Relaxed structures: R-3m NaYS2(0001) on R-3m Ge4As2Te7(0001)

2 cells of NaYS2(0001) on 2 of Ge4As2Te7(0001), with [11-20] along [1-210]; the film is strained by +4.6% and +4.6% in the plane and −3.5% along its normal. The learned potential PET-MAD placed the film on the substrate, for up to three pairs of terminations. DFT then relaxed up to 6 Å on each side of the interface, with the rest of the substrate held and the rest of the film rigid, and the same atoms of each slab alone.

The interface (4 As, 8 Ge, 6 Na, 12 S, 14 Te and 6 Y atoms), relaxed in r2SCAN+rVV10:
50
Lattice="4.1423 0 0 0 7.1746 0 0 0 56" pbc="T T F"
Te 0.001 0.001 7.457
Te 2.073 3.588 7.457
As 0.001 2.392 8.994
As 2.072 5.979 8.994
Te 2.075 1.198 10.829
Te 0.004 4.785 10.829
Ge 0 0 12.494
Ge 2.071 3.587 12.494
Te 0 2.392 14.29
Te 2.071 5.979 14.29
Ge 2.071 1.196 16.003
Ge 0 4.783 16.003
Te 0 0 17.763
Te 2.071 3.587 17.763
Ge 0 2.392 19.523
Ge 2.071 5.979 19.523
Te 2.071 1.196 21.236
Te 0 4.783 21.236
Ge 0 0 23.032
Ge 2.071 3.587 23.032
Te 0 2.374 24.732
Te 2.072 5.973 24.747
As 2.069 1.217 26.571
As 4.135 4.884 26.567
Te 4.14 0.029 28.139
Te 2.073 3.571 28.084
Na 0.002 4.708 30.36
S 0.002 2.374 31.704
S 2.073 5.918 31.655
Y 0.002 0.001 33.076
Y 2.073 3.52 33.147
S 0.002 4.772 34.549
S 2.073 1.136 34.551
Na 0.002 2.357 36.288
Na 2.073 5.944 36.288
S 2.074 3.555 38.012
S 0.003 7.142 38.012
Y 2.075 1.161 39.451
Y 0.004 4.749 39.451
S 0.003 2.358 40.891
S 2.074 5.945 40.891
Na 2.073 3.553 42.615
Na 0.002 7.14 42.615
S 2.074 1.198 44.364
S 0.003 4.713 44.36
Y 2.074 5.976 45.739
Y 0.002 2.326 45.841
S 0.005 7.106 47.185
S 2.074 3.6 47.276
Na 0.002 4.792 48.553

The strained slab of R-3m NaYS2(0001) alone (6 Na, 12 S and 6 Y atoms), relaxed in r2SCAN+rVV10:
24
Lattice="4.1423 0 0 0 7.1746 0 0 0 32" pbc="T T F"
Na 0.005 4.72 6.904
S 2.077 5.918 8.173
S 0.005 2.407 8.263
Y 0.006 0.02 9.609
Y 2.077 3.538 9.705
S 2.076 1.142 11.089
S 0.005 4.801 11.101
Na 0.004 2.373 12.834
Na 2.075 5.96 12.834
S 2.075 3.571 14.558
S 0.004 7.158 14.558
Y 2.077 1.177 15.997
Y 0.005 4.765 15.997
S 0.004 2.373 17.437
S 2.075 5.961 17.437
Na 2.075 3.569 19.161
Na 0.004 7.156 19.161
S 2.075 1.214 20.91
S 0.004 4.729 20.906
Y 2.075 5.992 22.285
Y 0.004 2.342 22.387
S 0.006 7.122 23.731
S 2.075 3.616 23.822
Na 0.004 4.808 25.099
